Relaxed surfaces of Y2Hf2N3 (R-3m)

Miller indices refer to the conventional cell with roughly a = 3.4 Å, c = 32.4 Å. A slab's termination, or an adsorbate's site, needn't be the most stable one. Unless it was free, the lattice is the bulk crystal's, which may come from another functional.

A (0001) slab (2 Hf, 3 N and 2 Y atoms), relaxed in RPBE with the first 3 atoms held:
7
Lattice="3.3766 0 0 -1.6883 2.9242 0 0 0 24.6605" pbc="T T F"
Y 1.688 0.975 10.471
N 0 0 12.04
Hf 0 1.949 13.206
Y 0 0 7.675
N 0 1.949 8.99
Hf 1.688 0.975 16.117
N 0 0 16.719

A (0001) slab (2 Hf, 3 N and 2 Y atoms), relaxed in RPBE with the first 4 atoms held:
7
Lattice="3.3766 0 0 -1.6883 2.9242 0 0 0 24.6605" pbc="T T F"
N 0 0 6.692
Hf 1.688 0.975 7.293
Hf 0 1.949 10.204
N 0 0 11.37
Y 1.688 0.975 12.887
N 0 1.949 14.393
Y 0 0 15.689

A (0001) slab with CO added as an adsorbate (1 C, 6 Hf, 9 N, 1 O and 6 Y atoms), relaxed in RPBE with the first 12 atoms held:
23
Lattice="0 5.8484 0 -5.0648 2.9242 0 0 0 24.6605" pbc="T T F"
N 0 0 6.692
N -1.688 2.924 6.692
N -3.377 5.848 6.692
Hf -1.688 0.975 7.293
Hf -3.377 3.899 7.293
Hf 0 3.899 7.293
Hf -3.377 1.949 10.204
Hf 0 1.949 10.204
Hf -1.688 4.874 10.204
N 0 0 11.37
N -1.688 2.924 11.37
N -3.377 5.848 11.37
Y -3.377 3.903 12.883
Y -5.062 6.818 12.907
Y -1.692 6.818 12.907
N -3.377 1.979 14.347
N -5.059 4.872 14.379
N -1.696 4.872 14.379
Y -5.023 2.929 15.677
Y -1.732 2.929 15.678
Y -3.377 5.768 15.758
C -3.38 3.919 17.074
O -3.381 2.613 17.375

A (0001) slab with CO added as an adsorbate (1 C, 6 Hf, 9 N, 1 O and 6 Y atoms), relaxed in RPBE with the first 12 atoms held:
23
Lattice="0 5.8484 0 -5.0648 2.9242 0 0 0 24.6605" pbc="T T F"
N 0 0 6.692
N -1.688 2.924 6.692
N -3.377 5.848 6.692
Hf -1.688 0.975 7.293
Hf -3.377 3.899 7.293
Hf 0 3.899 7.293
Hf -3.377 1.949 10.204
Hf 0 1.949 10.204
Hf -1.688 4.874 10.204
N 0 0 11.37
N -1.688 2.924 11.37
N -3.377 5.848 11.37
Y -1.683 0.977 12.882
Y -3.384 3.895 12.88
Y -5.061 6.827 12.882
N -1.7 4.867 14.283
N -0.001 1.95 14.434
N -3.377 7.797 14.434
Y -1.684 2.974 15.663
Y -3.331 5.827 15.663
Y -0.023 5.835 15.751
C -1.617 4.915 17.156
O -2.765 4.252 17.342
